Relaxed structures from a DFT study of these cases:
- atomic N on the Si-terminated hexagonal MoSi2(10-11) surface; 1.4 N atoms/nm²
- subsurface interstitial N under the Si-terminated hexagonal MoSi2(10-11) surface; 1.4 N atoms/nm²
- inward diffusion of N at the Si-terminated hexagonal MoSi2(10-11) surface; 1.4 N atoms/nm²
- outward diffusion of N at the Si-terminated hexagonal MoSi2(10-11) surface; 1.4 N atoms/nm²
- the transition state for diffusion of N into the Si-terminated hexagonal MoSi2(10-11) surface; 1.4 N atoms/nm²

They can include metastable forms, forms that only their symmetry keeps from distorting, and reference structures, such as a clean host or a free molecule. Many lattices were held, and may come from another functional. Learned potentials proposed many of the starting structures, and made any amorphous part.

A slab (18 Mo, 1 N and 40 Si atoms), relaxed in rev-vdW-DF2 with the first 18 atoms held:
59
Lattice="8.0505 0 0 -2.6412 8.8361 0 0 0 23.8" pbc="T T F"
Si 4.406 2.539 5.5
Si 6.859 3.272 5.518
Si 3.085 6.957 5.5
Si 5.538 7.69 5.518
Si 1.932 0.578 6.096
Si 0.611 4.996 6.096
Mo 4.406 0.114 6.648
Si 6.879 0.835 6.639
Mo 3.085 4.532 6.648
Si 5.559 5.253 6.639
Mo 0.622 2.592 7.217
Mo -0.699 7.01 7.217
Si 3.085 2.107 7.795
Mo 5.548 2.862 7.786
Si 1.764 6.525 7.795
Mo 4.228 7.28 7.786
Si 0.632 0.189 8.338
Si -0.689 4.607 8.338
Si 5.499 0.477 8.893
Si 1.75 4.174 8.871
Si 4.18 4.897 8.892
Si 0.428 8.592 8.872
Si 7.308 2.177 9.495
Si 5.992 6.6 9.498
Si 4.21 2.44 10.048
Si 2.889 6.862 10.048
Mo 1.736 1.72 10.071
Mo 0.413 6.139 10.071
Mo 5.974 4.209 10.611
Mo 4.658 8.629 10.611
Mo 4.185 0.049 11.192
Si 0.391 3.704 11.199
Mo 2.863 4.465 11.193
Si -0.918 8.126 11.215
Si 5.975 1.78 11.748
Si 4.653 6.192 11.74
Si 0.356 1.353 12.317
Si -0.951 5.763 12.318
Si 2.823 2.09 12.393
Si 1.496 6.521 12.381
Si 4.608 3.798 13.002
Si 3.278 8.245 13.02
Mo -0.971 3.321 13.394
Mo -2.31 7.735 13.379
Si 1.489 4.068 13.465
Si 0.182 8.495 13.544
Mo 4.631 1.369 14.143
Mo 3.332 5.765 14.081
Mo 1.443 1.673 14.504
Si 5.798 5.361 14.629
Mo 0.125 6.091 14.551
Si 7.165 0.834 14.771
Si 1.962 7.74 15.202
Si 3.156 3.393 15.293
Si -1.143 8.105 15.742
Si 0.32 3.727 15.772
Si 4.578 7.335 15.777
Si 6.205 2.761 15.893
N 4.519 2.594 15.998

A slab (18 Mo, 1 N and 40 Si atoms), relaxed in rev-vdW-DF2 with the first 18 atoms held:
59
Lattice="8.0505 0 0 -2.6412 8.8361 0 0 0 23.8" pbc="T T F"
Si 4.406 2.539 5.5
Si 6.859 3.272 5.518
Si 3.085 6.957 5.5
Si 5.538 7.69 5.518
Si 1.932 0.578 6.096
Si 0.611 4.996 6.096
Mo 4.406 0.114 6.648
Si 6.879 0.835 6.639
Mo 3.085 4.532 6.648
Si 5.559 5.253 6.639
Mo 0.622 2.592 7.217
Mo -0.699 7.01 7.217
Si 3.085 2.107 7.795
Mo 5.548 2.862 7.786
Si 1.764 6.525 7.795
Mo 4.228 7.28 7.786
Si 0.632 0.189 8.338
Si -0.689 4.607 8.338
Si 5.502 0.477 8.893
Si 1.749 4.174 8.875
Si 4.178 4.899 8.896
Si 0.428 8.592 8.872
Si 7.307 2.183 9.503
Si 5.983 6.598 9.502
Si 4.201 2.442 10.048
Mo 1.728 1.721 10.066
Mo 0.408 6.136 10.066
Si 2.885 6.857 10.055
Mo 5.976 4.206 10.609
Mo 4.661 8.624 10.623
Mo 4.181 0.039 11.192
Si 0.407 3.708 11.207
Mo 2.87 4.474 11.199
Si -0.926 8.125 11.205
Si 5.957 1.777 11.745
Si 4.644 6.208 11.773
Si 0.345 1.349 12.328
Si -0.974 5.754 12.301
Si 2.813 2.109 12.378
Si 1.502 6.511 12.407
Si 4.6 3.836 13.047
Si 3.308 8.254 13.019
Mo -0.989 3.326 13.365
Mo -2.28 7.733 13.415
Si 1.477 4.069 13.526
Si 0.171 8.484 13.46
Mo 4.611 1.385 14.059
Mo 3.294 5.82 14.117
Mo 1.439 1.659 14.519
Mo 0.096 6.024 14.552
Si 7.091 0.902 14.847
Si 5.762 5.319 14.816
Si 3.228 3.383 15.185
Si 1.81 7.83 15.295
Si 5.84 3.012 15.732
Si 0.125 3.559 15.768
Si 4.617 7.509 15.807
Si -1.121 8.275 15.909
N 0.352 7.338 16.188

A slab (18 Mo, 1 N and 40 Si atoms), relaxed in rev-vdW-DF2 with the first 18 atoms held:
59
Lattice="8.0505 0 0 -2.6412 8.8361 0 0 0 23.8" pbc="T T F"
Si 4.406 2.539 5.5
Si 6.859 3.272 5.518
Si 3.085 6.957 5.5
Si 5.538 7.69 5.518
Si 1.932 0.578 6.096
Si 0.611 4.996 6.096
Mo 4.406 0.114 6.648
Si 6.879 0.835 6.639
Mo 3.085 4.532 6.648
Si 5.559 5.253 6.639
Mo 0.622 2.592 7.217
Mo -0.699 7.01 7.217
Si 3.085 2.107 7.795
Mo 5.548 2.862 7.786
Si 1.764 6.525 7.795
Mo 4.228 7.28 7.786
Si 0.632 0.189 8.338
Si -0.689 4.607 8.338
Si 5.498 0.484 8.894
Si 1.746 4.173 8.875
Si 4.175 4.895 8.897
Si 0.425 8.595 8.871
Si 7.31 2.186 9.506
Si 5.986 6.6 9.501
Si 2.875 6.859 10.044
Mo 1.728 1.72 10.074
Si 4.202 2.442 10.051
Mo 0.401 6.13 10.075
Mo 5.979 4.207 10.615
Mo 4.655 8.624 10.599
Mo 4.174 0.044 11.175
Si 0.408 3.713 11.237
Mo 2.861 4.458 11.185
Si -0.923 8.121 11.219
Si 5.962 1.773 11.741
Si 4.632 6.201 11.738
Si 0.362 1.347 12.333
Si -0.993 5.756 12.346
Si 2.813 2.104 12.411
Si 1.446 6.518 12.39
Si 4.626 3.837 13.02
Si 3.268 8.232 12.982
Mo -0.983 3.3 13.368
Mo 5.73 7.761 13.355
Si 1.485 4.058 13.613
Si 0.135 8.489 13.554
Mo 3.266 5.837 13.981
Mo 4.649 1.356 14.075
Mo 1.437 1.682 14.573
Mo 0.028 6.041 14.58
Si 7.127 0.857 14.69
Si 5.647 5.331 14.978
Si 3.423 3.363 15.203
Si 1.905 7.752 15.153
Si 4.458 7.485 15.72
Si 5.881 2.821 15.82
Si 0.101 3.599 15.773
Si -1.214 8.054 15.76
N 4.785 4.199 16.148

A slab (18 Mo, 1 N and 40 Si atoms), relaxed in rev-vdW-DF2 with the first 18 atoms held:
59
Lattice="8.0505 0 0 -2.6412 8.8361 0 0 0 23.8" pbc="T T F"
Si 4.406 2.539 5.5
Si 6.859 3.272 5.518
Si 3.085 6.957 5.5
Si 5.538 7.69 5.518
Si 1.932 0.578 6.096
Si 0.611 4.996 6.096
Mo 4.406 0.114 6.648
Si 6.879 0.835 6.639
Mo 3.085 4.532 6.648
Si 5.559 5.253 6.639
Mo 0.622 2.592 7.217
Mo -0.699 7.01 7.217
Si 3.085 2.107 7.795
Mo 5.548 2.862 7.786
Si 1.764 6.525 7.795
Mo 4.228 7.28 7.786
Si 0.632 0.189 8.338
Si -0.689 4.607 8.338
Si 5.501 0.476 8.894
Si 1.749 4.173 8.869
Si 4.18 4.89 8.892
Si 0.427 8.595 8.867
Si 7.31 2.182 9.507
Si 5.986 6.601 9.497
Si 4.217 2.438 10.046
Si 2.888 6.855 10.041
Mo 1.727 1.719 10.076
Mo 0.41 6.14 10.066
Mo 5.988 4.213 10.614
Mo 4.643 8.629 10.627
Mo 4.182 0.042 11.187
Si 0.41 3.71 11.212
Mo 2.873 4.455 11.18
Si -0.923 8.138 11.203
Si 4.649 6.196 11.744
Si 5.998 1.781 11.765
Si -0.983 5.777 12.323
Si 0.39 1.371 12.351
Si 2.881 2.086 12.378
Si 1.457 6.486 12.371
Si 3.242 8.137 12.927
Si 4.637 3.819 13.003
Mo -0.948 3.357 13.403
Mo -2.302 7.798 13.373
Si 1.529 4.066 13.507
Si 0.21 8.503 13.511
Mo 3.314 5.772 14.031
Mo 4.723 1.345 14.099
N 6.683 0.047 14.46
Mo 0.078 6.114 14.542
Mo 1.576 1.707 14.563
Si 5.789 5.296 14.772
Si 7.308 1.515 15.191
Si 3.327 3.358 15.18
Si 1.774 7.751 15.282
Si 4.406 7.487 15.636
Si -1.233 8.111 15.681
Si 0.266 3.79 15.757
Si 5.812 3.1 15.912

A slab (18 Mo, 1 N and 40 Si atoms), relaxed in rev-vdW-DF2 with the first 18 atoms held:
59
Lattice="8.0505 0 0 -2.6412 8.8361 0 0 0 23.8" pbc="T T F"
Si 4.406 2.539 5.5
Si 6.859 3.272 5.518
Si 3.085 6.957 5.5
Si 5.538 7.69 5.518
Si 1.932 0.578 6.096
Si 0.611 4.996 6.096
Mo 4.406 0.114 6.648
Si 6.879 0.835 6.639
Mo 3.085 4.532 6.648
Si 5.559 5.253 6.639
Mo 0.622 2.592 7.217
Mo -0.699 7.01 7.217
Si 3.085 2.107 7.795
Mo 5.548 2.862 7.786
Si 1.764 6.525 7.795
Mo 4.228 7.28 7.786
Si 0.632 0.189 8.338
Si -0.689 4.607 8.338
Si 5.499 0.47 8.9
Si 1.746 4.173 8.859
Si 4.179 4.893 8.887
Si 0.422 8.595 8.875
Si 7.3 2.177 9.506
Si 5.989 6.604 9.508
Si 4.208 2.442 10.041
Si 2.898 6.858 10.039
Mo 1.719 1.719 10.073
Mo 0.414 6.148 10.055
Mo 5.975 4.212 10.609
Mo 4.663 8.621 10.671
Mo 4.176 0.063 11.187
Si 0.393 3.711 11.2
Mo 2.843 4.456 11.16
Si -0.923 8.126 11.239
Si 5.976 1.804 11.792
Si 4.637 6.166 11.765
Si 0.355 1.384 12.328
Si -0.923 5.762 12.269
Si 1.499 6.555 12.33
Si 2.838 2.069 12.377
Si 4.572 3.823 12.971
Si 3.323 8.233 12.995
Mo -0.987 3.454 13.434
Si 1.504 4.041 13.495
Mo -2.24 7.555 13.486
Si 0.24 8.51 13.544
Mo 3.213 5.783 13.984
Mo 4.726 1.396 14.082
N -1.655 5.545 14.433
Mo 1.434 1.639 14.525
Mo 0.228 6.13 14.529
Si 7.154 0.846 14.764
Si 3.26 3.338 15.128
Si 2.046 7.83 15.215
Si 5.093 5.106 15.529
Si 0.211 3.599 15.757
Si 4.489 7.383 15.839
Si -1.093 8.155 15.759
Si 5.921 2.88 15.856

A slab (18 Mo, 1 N and 40 Si atoms), relaxed in rev-vdW-DF2 with the first 18 atoms held:
59
Lattice="8.0505 0 0 -2.6412 8.8361 0 0 0 23.8" pbc="T T F"
Si 4.406 2.539 5.5
Si 6.859 3.272 5.518
Si 3.085 6.957 5.5
Si 5.538 7.69 5.518
Si 1.932 0.578 6.096
Si 0.611 4.996 6.096
Mo 4.406 0.114 6.648
Si 6.879 0.835 6.639
Mo 3.085 4.532 6.648
Si 5.559 5.253 6.639
Mo 0.622 2.592 7.217
Mo -0.699 7.01 7.217
Si 3.085 2.107 7.795
Mo 5.548 2.862 7.786
Si 1.764 6.525 7.795
Mo 4.228 7.28 7.786
Si 0.632 0.189 8.338
Si -0.689 4.607 8.338
Si 5.5 0.477 8.891
Si 1.745 4.175 8.869
Si 4.184 4.886 8.897
Si 0.426 8.595 8.864
Si 7.309 2.188 9.51
Si 5.989 6.602 9.498
Si 4.206 2.438 10.042
Si 2.884 6.865 10.034
Mo 1.722 1.723 10.082
Mo 0.402 6.133 10.066
Mo 6 4.196 10.646
Mo 4.66 8.63 10.624
Mo 4.177 0.025 11.158
Mo 2.869 4.469 11.169
Si -0.923 8.134 11.205
Si 0.41 3.71 11.255
Si 4.652 6.196 11.73
Si 5.958 1.774 11.754
Si -0.952 5.787 12.306
Si 1.522 6.504 12.348
Si 0.33 1.341 12.356
Si 2.777 2.099 12.372
Si 4.605 3.785 13
Si 3.304 8.244 12.996
Mo -2.289 7.732 13.387
Mo -0.988 3.335 13.494
Si 0.163 8.462 13.504
Si 1.575 4.065 13.561
Mo 4.574 1.333 13.953
Mo 3.328 5.799 14.036
Mo 1.391 1.731 14.547
Mo 0.138 6.045 14.51
Si 5.719 5.397 14.644
Si 7.055 0.857 14.916
N 0.429 3.732 15.048
Si 1.963 7.77 15.148
Si 3.379 3.283 15.24
Si -1.137 8.107 15.729
Si 4.535 7.435 15.8
Si 5.624 2.563 15.922
Si -0.725 4.236 16.306

A slab (18 Mo, 1 N and 40 Si atoms), relaxed in rev-vdW-DF2 with the first 18 atoms held:
59
Lattice="8.0505 0 0 -2.6412 8.8361 0 0 0 23.8" pbc="T T F"
Si 4.406 2.539 5.5
Si 6.859 3.272 5.518
Si 3.085 6.957 5.5
Si 5.538 7.69 5.518
Si 1.932 0.578 6.096
Si 0.611 4.996 6.096
Mo 4.406 0.114 6.648
Si 6.879 0.835 6.639
Mo 3.085 4.532 6.648
Si 5.559 5.253 6.639
Mo 0.622 2.592 7.217
Mo -0.699 7.01 7.217
Si 3.085 2.107 7.795
Mo 5.548 2.862 7.786
Si 1.764 6.525 7.795
Mo 4.228 7.28 7.786
Si 0.632 0.189 8.338
Si -0.689 4.607 8.338
Si 0.412 8.595 8.818
Si 5.489 0.484 8.879
Si 1.746 4.171 8.874
Si 4.177 4.882 8.89
Si 7.326 2.176 9.488
Si 5.978 6.596 9.506
Si 2.872 6.807 10.047
Mo 1.733 1.701 10.085
Si 4.221 2.415 10.055
Mo 0.398 6.119 10.075
Mo 5.978 4.22 10.617
Mo 4.613 8.633 10.682
Mo 1.414 8.818 11.105
Si 0.428 3.706 11.234
Mo 2.883 4.451 11.196
Si -0.949 8.082 11.222
Si 6.124 1.925 11.708
Si 4.644 6.22 11.801
N 5.693 0.293 12.239
Si 0.447 1.313 12.41
Si 2.839 2.112 12.389
Si -0.918 5.736 12.361
Si 1.529 6.513 12.411
Si 4.664 3.839 13.026
Mo -0.917 3.318 13.43
Mo -2.16 7.704 13.439
Si 0.252 8.432 13.514
Si 1.559 4.054 13.564
Si 3.549 8.187 13.613
Mo 4.712 1.345 14.013
Mo 3.372 5.783 14.103
Mo 1.563 1.642 14.598
Mo 0.185 6.037 14.597
Si 5.85 5.308 14.843
Si 7.215 1.048 15.102
Si 3.359 3.336 15.208
Si 1.859 7.792 15.295
Si 5.864 3.024 15.817
Si 0.236 3.609 15.791
Si -1.052 8.047 15.77
Si 4.665 7.466 15.902

A slab (18 Mo, 1 N and 40 Si atoms), relaxed in rev-vdW-DF2 with the first 18 atoms held:
59
Lattice="8.0505 0 0 -2.6412 8.8361 0 0 0 23.8" pbc="T T F"
Si 4.406 2.539 5.5
Si 6.859 3.272 5.518
Si 3.085 6.957 5.5
Si 5.538 7.69 5.518
Si 1.932 0.578 6.096
Si 0.611 4.996 6.096
Mo 4.406 0.114 6.648
Si 6.879 0.835 6.639
Mo 3.085 4.532 6.648
Si 5.559 5.253 6.639
Mo 0.622 2.592 7.217
Mo -0.699 7.01 7.217
Si 3.085 2.107 7.795
Mo 5.548 2.862 7.786
Si 1.764 6.525 7.795
Mo 4.228 7.28 7.786
Si 0.632 0.189 8.338
Si -0.689 4.607 8.338
Si 5.531 0.472 8.892
Si 1.737 4.164 8.897
Si 4.147 4.927 8.868
Si 0.456 8.59 8.869
Si 7.316 2.199 9.522
Si 5.993 6.62 9.51
Si 4.216 2.381 10.033
Mo 1.755 1.718 10.066
Mo 0.448 6.135 10.134
Si 2.926 6.879 10.059
Mo 5.845 4.158 10.515
Mo 4.708 8.641 10.627
Mo 4.23 0.054 11.217
Mo 2.972 4.497 11.21
Si -0.869 8.158 11.207
Si 0.774 3.535 11.397
N -0.539 4.647 11.522
Si 6.033 1.783 11.735
Si 4.742 6.229 11.749
Si 0.395 1.317 12.389
Si 2.941 2.088 12.42
Si 1.667 6.559 12.437
Si -0.791 6.036 12.522
Si 3.382 8.297 13.048
Si 4.665 3.871 13.065
Mo -0.879 3.384 13.342
Mo -2.231 7.77 13.423
Si 0.283 8.531 13.586
Si 1.623 4.111 13.683
Mo 4.775 1.432 14.096
Mo 3.43 5.845 14.13
Mo 1.554 1.675 14.571
Mo 0.272 6.123 14.649
Si 5.9 5.404 14.836
Si 7.217 0.923 14.87
Si 3.381 3.374 15.246
Si 2.062 7.848 15.224
Si 5.951 3.128 15.727
Si 0.24 3.618 15.784
Si 4.618 7.527 15.826
Si -1.069 8.086 15.8

A slab (18 Mo, 1 N and 40 Si atoms), relaxed in rev-vdW-DF2 with the first 18 atoms held:
59
Lattice="8.0505 0 0 -2.6412 8.8361 0 0 0 23.8" pbc="T T F"
Si 4.406 2.539 5.5
Si 6.859 3.272 5.518
Si 3.085 6.957 5.5
Si 5.538 7.69 5.518
Si 1.932 0.578 6.096
Si 0.611 4.996 6.096
Mo 4.406 0.114 6.648
Si 6.879 0.835 6.639
Mo 3.085 4.532 6.648
Si 5.559 5.253 6.639
Mo 0.622 2.592 7.217
Mo -0.699 7.01 7.217
Si 3.085 2.107 7.795
Mo 5.548 2.862 7.786
Si 1.764 6.525 7.795
Mo 4.228 7.28 7.786
Si 0.632 0.189 8.338
Si -0.689 4.607 8.338
Si 5.509 0.485 8.889
Si 1.756 4.168 8.868
Si 4.169 4.89 8.893
Si 0.44 8.597 8.869
Si 7.319 2.189 9.503
Si 5.97 6.565 9.481
Mo 1.735 1.714 10.081
Si 4.213 2.46 10.054
Mo 0.424 6.133 10.07
Si 2.889 6.859 10.068
Mo 5.986 4.208 10.612
Mo 4.663 8.633 10.624
Si -0.936 8.13 11.049
Mo 4.218 0.12 11.2
Si 0.42 3.706 11.225
Mo 2.876 4.449 11.185
Si 6.003 1.807 11.749
Si 4.658 6.221 11.745
Si 0.386 1.358 12.373
Si 2.848 2.116 12.423
Si -0.987 5.676 12.386
Si 1.342 6.596 12.419
N 0.086 8.117 12.545
Si 4.629 3.843 13.021
Si 3.32 8.291 13.026
Mo -0.971 3.325 13.414
Mo -2.229 7.756 13.41
Si 1.508 4.079 13.527
Mo 3.307 5.831 13.995
Mo 4.699 1.463 14.158
Si 0.189 8.622 14.224
Mo 1.455 1.745 14.624
Mo 0.139 6.027 14.635
Si 7.125 0.967 14.82
Si 5.76 5.331 14.842
Si 3.268 3.468 15.188
Si 2.075 7.697 15.285
Si 4.518 7.489 15.695
Si 5.84 3.102 15.802
Si 0.13 3.659 15.795
Si -1.226 7.81 16.002

A slab (18 Mo, 1 N and 40 Si atoms), relaxed in rev-vdW-DF2 with the first 18 atoms held:
59
Lattice="8.0505 0 0 -2.6412 8.8361 0 0 0 23.8" pbc="T T F"
Si 4.406 2.539 5.5
Si 6.859 3.272 5.518
Si 3.085 6.957 5.5
Si 5.538 7.69 5.518
Si 1.932 0.578 6.096
Si 0.611 4.996 6.096
Mo 4.406 0.114 6.648
Si 6.879 0.835 6.639
Mo 3.085 4.532 6.648
Si 5.559 5.253 6.639
Mo 0.622 2.592 7.217
Mo -0.699 7.01 7.217
Si 3.085 2.107 7.795
Mo 5.548 2.862 7.786
Si 1.764 6.525 7.795
Mo 4.228 7.28 7.786
Si 0.632 0.189 8.338
Si -0.689 4.607 8.338
Si 5.502 0.482 8.896
Si 1.747 4.182 8.875
Si 4.167 4.907 8.892
Si 0.429 8.597 8.882
Si 7.329 2.172 9.495
Si 5.984 6.607 9.529
Si 4.2 2.443 10.048
Mo 1.739 1.738 10.073
Mo 0.399 6.16 10.122
Si 2.887 6.873 10.054
Mo 6.024 4.126 10.482
Mo 4.669 8.637 10.635
Mo 4.18 0.065 11.212
Si 0.447 3.765 11.203
Mo 2.844 4.502 11.203
Si -0.934 8.155 11.232
Si 5.956 1.788 11.736
Si 4.573 6.225 11.924
Si 0.363 1.405 12.34
Si 2.822 2.143 12.385
N 5.803 4.84 12.378
Si 1.58 6.595 12.435
Si -0.822 5.934 12.47
Si 3.3 8.358 13.094
Si 4.453 3.935 13.215
Mo -0.94 3.405 13.308
Mo -2.309 7.845 13.451
Si 1.508 4.136 13.569
Si 0.182 8.567 13.559
Mo 4.653 1.508 14.084
Mo 3.268 5.906 14.183
Mo 1.465 1.734 14.564
Mo 0.164 6.171 14.655
Si 7.127 1.065 14.835
Si 5.764 5.702 15.179
Si 1.92 7.934 15.239
Si 3.165 3.464 15.347
Si 5.822 3.271 15.665
Si 0.134 3.671 15.732
Si -1.157 8.138 15.802
Si 4.458 7.655 15.867

A slab (18 Mo, 1 N and 40 Si atoms), relaxed in rev-vdW-DF2 with the first 18 atoms held:
59
Lattice="8.0505 0 0 -2.6412 8.8361 0 0 0 23.8" pbc="T T F"
Si 4.406 2.539 5.5
Si 6.859 3.272 5.518
Si 3.085 6.957 5.5
Si 5.538 7.69 5.518
Si 1.932 0.578 6.096
Si 0.611 4.996 6.096
Mo 4.406 0.114 6.648
Si 6.879 0.835 6.639
Mo 3.085 4.532 6.648
Si 5.559 5.253 6.639
Mo 0.622 2.592 7.217
Mo -0.699 7.01 7.217
Si 3.085 2.107 7.795
Mo 5.548 2.862 7.786
Si 1.764 6.525 7.795
Mo 4.228 7.28 7.786
Si 0.632 0.189 8.338
Si -0.689 4.607 8.338
Si 5.501 0.476 8.893
Si 1.746 4.175 8.863
Si 4.176 4.896 8.891
Si 0.425 8.592 8.876
Si 7.308 2.183 9.504
Si 5.986 6.598 9.506
Si 4.208 2.442 10.044
Si 2.886 6.853 10.05
Mo 1.723 1.714 10.063
Mo 0.41 6.143 10.083
Mo 5.98 4.211 10.605
Mo 4.656 8.619 10.628
Mo 4.176 0.049 11.2
Si 0.405 3.714 11.209
Mo 2.863 4.448 11.154
Si -0.932 8.122 11.234
Si 5.972 1.768 11.756
Si 4.637 6.195 11.75
Si 0.347 1.361 12.325
Si 2.834 2.094 12.365
Si -0.991 5.76 12.355
Si 1.455 6.53 12.396
Si 4.623 3.813 12.988
Si 3.279 8.223 13.029
Mo -0.982 3.35 13.355
Mo 5.725 7.734 13.435
Si 1.463 4.079 13.518
Si 0.206 8.499 13.54
Mo 3.255 5.739 13.98
Mo 4.709 1.363 14.094
Mo 1.496 1.701 14.491
Mo 0.053 6.11 14.58
Si 7.178 0.892 14.819
Si 5.722 5.296 14.834
Si 3.284 3.376 15.126
Si 1.915 7.719 15.259
N 5.091 8.195 15.649
Si 5.853 3.021 15.726
Si 0.157 3.616 15.725
Si -1.129 8.237 15.716
Si 4.013 6.862 16.159

A slab (18 Mo, 1 N and 40 Si atoms), relaxed in rev-vdW-DF2 with the first 18 atoms held:
59
Lattice="8.0505 0 0 -2.6412 8.8361 0 0 0 23.8" pbc="T T F"
Si 4.406 2.539 5.5
Si 6.859 3.272 5.518
Si 3.085 6.957 5.5
Si 5.538 7.69 5.518
Si 1.932 0.578 6.096
Si 0.611 4.996 6.096
Mo 4.406 0.114 6.648
Si 6.879 0.835 6.639
Mo 3.085 4.532 6.648
Si 5.559 5.253 6.639
Mo 0.622 2.592 7.217
Mo -0.699 7.01 7.217
Si 3.085 2.107 7.795
Mo 5.548 2.862 7.786
Si 1.764 6.525 7.795
Mo 4.228 7.28 7.786
Si 0.632 0.189 8.338
Si -0.689 4.607 8.338
Si 5.505 0.472 8.897
Si 1.749 4.175 8.868
Si 4.182 4.898 8.889
Si 0.425 8.595 8.869
Si 7.31 2.183 9.498
Si 5.993 6.607 9.506
Si 4.205 2.445 10.039
Si 2.885 6.863 10.038
Mo 1.727 1.717 10.072
Mo 0.405 6.139 10.081
Mo 5.979 4.21 10.612
Mo 4.683 8.617 10.633
Mo 4.195 0.05 11.172
Si 0.397 3.715 11.202
Mo 2.863 4.451 11.173
Si -0.904 8.133 11.247
Si 5.969 1.783 11.74
Si 4.638 6.186 11.732
Si 0.346 1.37 12.317
Si -0.982 5.754 12.341
Si 2.827 2.082 12.371
Si 1.486 6.533 12.362
Si 4.61 3.819 13.004
Si 3.293 8.235 13.006
Mo -0.981 3.337 13.381
Mo -2.313 7.746 13.437
Si 1.474 4.042 13.494
Si 0.257 8.488 13.558
Mo 3.248 5.767 13.984
Mo 4.656 1.391 14.068
Mo 1.436 1.599 14.509
Mo 0.074 6.144 14.566
Si 7.073 0.876 14.809
Si 5.68 5.33 14.904
N -0.93 8.186 14.993
Si 3.239 3.359 15.155
Si 2.057 7.722 15.236
Si 0.187 3.608 15.702
Si 5.86 3.054 15.757
Si 4.422 7.341 15.766
Si -1.217 7.325 16.556

A slab (18 Mo, 1 N and 40 Si atoms), relaxed in rev-vdW-DF2 with the first 18 atoms held:
59
Lattice="8.0505 0 0 -2.6412 8.8361 0 0 0 23.8" pbc="T T F"
Si 4.406 2.539 5.5
Si 6.859 3.272 5.518
Si 3.085 6.957 5.5
Si 5.538 7.69 5.518
Si 1.932 0.578 6.096
Si 0.611 4.996 6.096
Mo 4.406 0.114 6.648
Si 6.879 0.835 6.639
Mo 3.085 4.532 6.648
Si 5.559 5.253 6.639
Mo 0.622 2.592 7.217
Mo -0.699 7.01 7.217
Si 3.085 2.107 7.795
Mo 5.548 2.862 7.786
Si 1.764 6.525 7.795
Mo 4.228 7.28 7.786
Si 0.632 0.189 8.338
Si -0.689 4.607 8.338
Si 5.499 0.467 8.9
Si 1.748 4.178 8.865
Si 4.185 4.901 8.889
Si 0.425 8.591 8.873
Si 7.307 2.177 9.494
Si 5.994 6.616 9.513
Si 4.203 2.446 10.035
Si 2.888 6.863 10.039
Mo 1.726 1.717 10.073
Mo 0.403 6.14 10.074
Mo 5.979 4.216 10.617
Mo 4.678 8.613 10.639
Mo 4.189 0.045 11.171
Si 0.395 3.706 11.189
Mo 2.863 4.461 11.168
Si -0.896 8.144 11.274
Si 5.954 1.768 11.731
Si 4.643 6.205 11.761
Si 0.336 1.361 12.306
Si -0.963 5.77 12.323
Si 2.816 2.068 12.373
Si 1.511 6.529 12.367
Si 4.593 3.794 12.955
Si 3.295 8.244 13.023
Mo 7.047 3.299 13.372
Si 1.496 4.084 13.451
Mo -2.259 7.778 13.514
Si 0.209 8.431 13.724
Mo 3.322 5.788 14.015
Mo 4.626 1.383 14.066
Mo 1.369 1.7 14.517
Mo 0.162 5.964 14.523
Si 5.744 5.183 14.718
Si 7.014 0.957 14.814
Si 3.205 3.391 15.117
N -1.049 8.747 15.246
Si 1.963 7.672 15.251
Si 0.148 3.622 15.697
Si 4.363 7.459 15.719
Si 5.822 3.024 15.786
Si -1.316 7.236 16.055
